Relaxed structures from a DFT study of these cases, among others:
- HfCl4 adsorbed on a full inhibitor layer of aniline (bound by aniline + OH* → C6H6N* + H2O; 3.6 per nm²) on wurtzite CoO(0001) with 5.7 bridging OH per nm² (a model of cobalt's native oxide)
- the reaction HfCl4 → HfCl3* + Cl* at a full inhibitor layer of aniline (bound by aniline + OH* → C6H6N* + H2O; 3.6 per nm²) on wurtzite CoO(0001) with 5.7 bridging OH per nm² (a model of cobalt's native oxide)
- the reaction O-H* + HfCl4 → O-HfCl3* + HCl at a full inhibitor layer of aniline (bound by aniline + OH* → C6H6N* + H2O; 3.6 per nm²) on wurtzite CoO(0001) with 5.7 bridging OH per nm² (a model of cobalt's native oxide)
- the reaction HfCl4 → HfCl4* (between the inhibitors) at a full inhibitor layer of aniline (bound by aniline + OH* → C6H6N* + H2O; 3.6 per nm²) on wurtzite CoO(0001) with 5.7 bridging OH per nm² (a model of cobalt's native oxide)
- the reaction [C6H5N]H* + HfCl4 → [C6H5N]HfCl3* + HCl at a full inhibitor layer of aniline (bound by aniline + OH* → C6H6N* + H2O; 3.6 per nm²) on wurtzite CoO(0001) with 5.7 bridging OH per nm² (a model of cobalt's native oxide)
- HfCl4 adsorbed on a full inhibitor layer of aniline (bound by aniline + OH* → C6H6N* + H2O; 3.6 per nm²), less one molecule per cell, on wurtzite CoO(0001) with 5.7 bridging OH per nm² (a model of cobalt's native oxide)
- the reaction HfCl4 → HfCl3* + Cl* at a full inhibitor layer of aniline (bound by aniline + OH* → C6H6N* + H2O; 3.6 per nm²), less one molecule per cell, on wurtzite CoO(0001) with 5.7 bridging OH per nm² (a model of cobalt's native oxide)
- the reaction O-H* + HfCl4 → O-HfCl3* + HCl at a full inhibitor layer of aniline (bound by aniline + OH* → C6H6N* + H2O; 3.6 per nm²), less one molecule per cell, on wurtzite CoO(0001) with 5.7 bridging OH per nm² (a model of cobalt's native oxide)

They can include metastable forms and reference structures, such as a clean host or a free molecule. Learned potentials proposed many of the starting structures, and made any amorphous part.

A slab (C24Cl4Co48H36HfN4O52), relaxed in r2SCAN+rVV10 with the first 40 atoms held:
169
Lattice="12.7368 0 0 -6.3684 11.0304 0 0 0 27.5" pbc="T T F"
H 1.754 0.906 6
H 8.122 0.905 6.001
H 0.161 3.662 6
H 6.529 3.664 6.001
H -1.429 6.42 6.001
H 4.937 6.42 6
H -3.023 9.176 6.001
H 3.343 9.177 6.001
O 1.616 0.841 6.953
O 7.983 0.842 6.953
O 4.662 0.851 7.036
O 11.029 0.853 7.035
O 0.023 3.599 6.952
O 3.07 3.609 7.035
O 6.391 3.6 6.953
O 9.437 3.61 7.036
O -1.568 6.356 6.953
O 1.477 6.366 7.035
O 4.799 6.357 6.953
O 7.845 6.368 7.035
O -3.161 9.113 6.953
O -0.115 9.124 7.035
O 3.206 9.114 6.953
O 6.253 9.125 7.036
Co -0.131 1.685 7.573
Co 6.237 1.686 7.574
Co -1.722 4.443 7.574
Co 4.645 4.444 7.574
Co -3.314 7.199 7.574
Co 3.053 7.201 7.574
Co -4.906 9.958 7.574
Co 1.461 9.959 7.574
Co 3.227 1.888 7.74
Co 9.595 1.89 7.74
Co 1.635 4.645 7.739
Co 8.002 4.647 7.74
Co 0.044 7.403 7.741
Co 6.411 7.405 7.739
Co -1.549 10.16 7.74
Co 4.818 10.162 7.739
O -0.062 1.821 9.544
O 6.391 1.879 9.494
O 4.742 4.547 9.518
O -1.687 4.637 9.531
O 3.137 7.307 9.519
O -3.178 7.405 9.518
O 1.488 10.04 9.525
O -4.801 10.148 9.523
O 3.172 1.8 9.694
O 9.569 1.836 9.68
O 1.606 4.571 9.704
O 7.966 4.636 9.679
O 0.011 7.34 9.726
O 6.304 7.412 9.673
O -1.555 10.086 9.703
O 4.72 10.162 9.681
Co 7.943 0.87 10.11
Co -0.096 3.682 10.096
Co 3.116 9.165 10.134
Co 6.348 3.69 10.203
Co 4.721 6.384 10.155
Co 7.958 6.517 10.215
Co -3.232 9.231 10.228
Co 1.521 0.92 10.259
Co 4.84 0.934 10.252
Co 3.21 3.642 10.341
Co -1.647 6.455 10.268
Co 6.346 9.288 10.307
Co 9.524 3.667 10.369
Co 1.602 6.424 10.375
Co 11.122 0.946 10.451
Co -0.011 9.16 10.476
O 7.961 0.678 12.004
O -0.138 3.742 12.043
O 3.117 9.012 12.035
O 6.424 3.701 12.132
O 4.786 6.234 12.084
O 1.508 1.006 12.22
O 4.987 1.012 12.188
O -1.633 6.467 12.225
O 7.902 6.643 12.155
O -3.225 9.265 12.155
O 6.372 9.393 12.239
O 3.26 3.609 12.338
O 9.399 3.556 12.301
O 11.091 0.936 12.425
O 1.633 6.345 12.377
O -0.083 9.098 12.519
Co 1.557 4.445 12.705
Co -1.741 4.593 12.723
Co 6.223 7.464 12.652
Co 3.25 1.728 12.812
Co -0.075 1.948 12.8
Co 6.643 1.87 12.752
Co 7.932 4.793 12.78
Co 3.293 7.271 12.798
Co 1.63 9.974 12.84
Co -3.219 7.471 12.91
Co -1.666 10.205 12.876
Co 4.893 4.537 12.952
Co 4.619 10.032 13.001
Co -4.747 10.233 13.037
Co -0.038 7.196 13.094
Co 9.305 1.621 13.164
O 4.761 8.098 13.949
O 3.353 0.17 14.056
O 3.011 10.701 14.118
N 7.786 2.209 14.408
H 7.214 8.359 14.356
H 8.024 3.197 14.527
H 5.732 3.505 14.497
Cl 0.99 3.196 14.685
O -1.982 4.677 14.68
N 7.751 5.258 14.668
H 1.056 5.752 14.668
N -3.012 7.791 14.809
H 5.627 0.69 14.861
H 9.833 4.455 14.893
H 4.742 8.006 14.908
H 3.228 0.16 15.011
H 8.391 5.978 15.005
N 0.347 6.407 15.015
C -5.023 9.082 14.997
C 5.519 4.378 15.129
H 2.894 10.613 15.072
H 5.956 10.317 15.239
H -2.222 7.443 15.339
C 6.639 5.216 15.44
C -3.745 8.693 15.501
H 2.936 6.241 15.632
C -5.783 10.09 15.612
C 7.263 1.828 15.666
C 1.12 7.393 15.705
C 6.088 1.081 15.764
H 3.711 3.471 15.881
C 2.482 7.176 15.947
H -0.506 8.776 15.987
C 4.495 4.194 16.085
C 0.543 8.574 16.179
Hf -0.705 4.773 16.293
C 6.57 5.973 16.638
C 3.235 8.091 16.669
C -3.34 9.302 16.713
C -5.3 10.756 16.727
C 7.815 2.342 16.846
H 8.73 2.919 16.793
Cl -1.418 2.558 16.895
H 7.397 6.634 16.878
H 4.274 7.871 16.89
C 1.302 9.482 16.911
H 4.525 0.356 17.026
C 5.453 0.91 16.986
H 0.506 0.532 17.18
H -2.421 8.976 17.186
C 2.651 9.253 17.158
C 4.498 4.885 17.273
C -4.1 10.305 17.291
H 0.836 10.372 17.301
C 5.546 5.781 17.534
Cl -2.207 6.038 17.576
H 3.226 9.961 17.742
Cl 1.112 4.801 17.824
H 3.711 4.738 17.997
C 5.993 1.446 18.148
C 7.19 2.152 18.069
H -3.751 10.761 18.211
H 5.559 6.324 18.474
H 7.634 2.581 18.961
H 5.489 1.321 19.098

A slab (C18ClCo48H30N3O52), relaxed in r2SCAN+rVV10 with the first 40 atoms held:
152
Lattice="12.7368 0 0 -6.3684 11.0304 0 0 0 27.5" pbc="T T F"
H 1.754 0.906 6
H 8.122 0.905 6.001
H 0.161 3.662 6
H 6.529 3.664 6.001
H -1.429 6.42 6.001
H 4.937 6.42 6
H -3.023 9.176 6.001
H 3.343 9.177 6.001
O 1.616 0.841 6.953
O 7.983 0.842 6.953
O 4.662 0.851 7.036
O 11.029 0.853 7.035
O 0.023 3.599 6.952
O 3.07 3.609 7.035
O 6.391 3.6 6.953
O 9.437 3.61 7.036
O -1.568 6.356 6.953
O 1.477 6.366 7.035
O 4.799 6.357 6.953
O 7.845 6.368 7.035
O -3.161 9.113 6.953
O -0.115 9.124 7.035
O 3.206 9.114 6.953
O 6.253 9.125 7.036
Co -0.131 1.685 7.573
Co 6.237 1.686 7.574
Co -1.722 4.443 7.574
Co 4.645 4.444 7.574
Co -3.314 7.199 7.574
Co 3.053 7.201 7.574
Co -4.906 9.958 7.574
Co 1.461 9.959 7.574
Co 3.227 1.888 7.74
Co 9.595 1.89 7.74
Co 1.635 4.645 7.739
Co 8.002 4.647 7.74
Co 0.044 7.403 7.741
Co 6.411 7.405 7.739
Co -1.549 10.16 7.74
Co 4.818 10.162 7.739
O -0.042 1.836 9.537
O 6.403 1.894 9.492
O 4.759 4.525 9.526
O -1.671 4.619 9.522
O 3.128 7.298 9.518
O -3.256 7.411 9.509
O -4.802 10.141 9.523
O 1.507 10.065 9.522
O 3.173 1.806 9.688
O 9.578 1.88 9.693
O 1.608 4.579 9.702
O 7.996 4.617 9.705
O 0.02 7.337 9.716
O 6.306 7.402 9.679
O -1.565 10.08 9.7
O 4.743 10.164 9.68
Co 7.956 0.899 10.109
Co -0.08 3.691 10.138
Co 4.717 6.372 10.137
Co -1.681 6.466 10.149
Co 3.133 9.162 10.1
Co 1.527 0.917 10.248
Co 4.847 0.941 10.217
Co 6.371 3.69 10.248
Co -3.243 9.222 10.237
Co 3.203 3.646 10.349
Co 7.93 6.485 10.277
Co 6.357 9.275 10.321
Co 11.14 0.962 10.418
Co 9.566 3.695 10.45
Co 1.6 6.413 10.401
Co 0 9.167 10.433
O 7.976 0.708 12.005
O 3.177 9.009 12.002
O 4.989 1.023 12.145
O -0.142 3.718 12.072
O 4.748 6.209 12.068
O -1.792 6.512 12.064
O 1.533 0.946 12.206
O 6.449 3.671 12.191
O 7.817 6.555 12.231
O -3.193 9.231 12.17
O 3.189 3.598 12.335
O 6.409 9.359 12.261
O 11.111 0.944 12.382
O 9.535 3.635 12.424
O 1.614 6.349 12.409
O -0.032 9.092 12.474
Co 6.161 7.444 12.661
Co 3.242 1.715 12.815
Co 6.619 1.823 12.821
Co -0.037 1.917 12.798
Co 3.275 7.267 12.789
Co 1.691 9.974 12.773
Co -1.622 10.208 12.814
Co 1.506 4.446 12.861
Co 4.846 4.488 12.889
Co -1.639 4.718 12.858
Co 7.959 4.723 12.919
Co -0.137 7.174 12.915
Co -3.305 7.428 12.905
Co 4.672 10.043 12.963
Co -4.693 10.206 13.044
Co 9.342 1.674 13.115
O 3.471 0.17 14.04
O 4.707 8.103 13.969
O 3.096 10.72 14.054
O -0.681 5.804 14.24
N 7.763 2.088 14.463
H 7.203 8.391 14.456
Cl 0.939 2.967 14.703
H 5.653 3.277 14.717
H 0.08 10.798 14.713
H 7.893 3.062 14.752
N 7.616 5.099 14.829
N -3.067 7.613 14.827
H -0.094 5.353 14.856
H 4.801 7.852 14.896
H 3.369 0.136 14.997
C 5.338 4.278 15.014
C -4.94 9.089 15.042
H 2.96 10.65 15.004
H 8.234 5.832 15.178
H -2.202 7.286 15.245
H 3.298 3.672 15.316
C 6.375 5.223 15.338
H 6.165 10.471 15.306
C 4.032 4.445 15.514
C -3.659 8.631 15.485
C 6.965 0.085 15.62
C 7.643 1.312 15.623
C -5.569 10.197 15.627
C 6.008 6.272 16.23
C 3.687 5.543 16.281
H 2.673 5.675 16.636
H 6.779 6.963 16.556
C -3.098 9.317 16.589
C -4.942 10.909 16.641
C 4.709 6.424 16.672
H 0.066 9.344 16.69
C 0.569 10.303 16.744
C 8.23 1.725 16.832
H 8.743 2.681 16.861
H -2.152 8.976 16.993
H 0.969 0.763 17.062
C -3.72 10.429 17.131
H 4.478 7.246 17.344
C 1.174 10.713 17.927
C 8.172 0.925 17.963
H -3.237 10.948 17.951
H 1.148 10.083 18.807
H 8.632 1.27 18.881
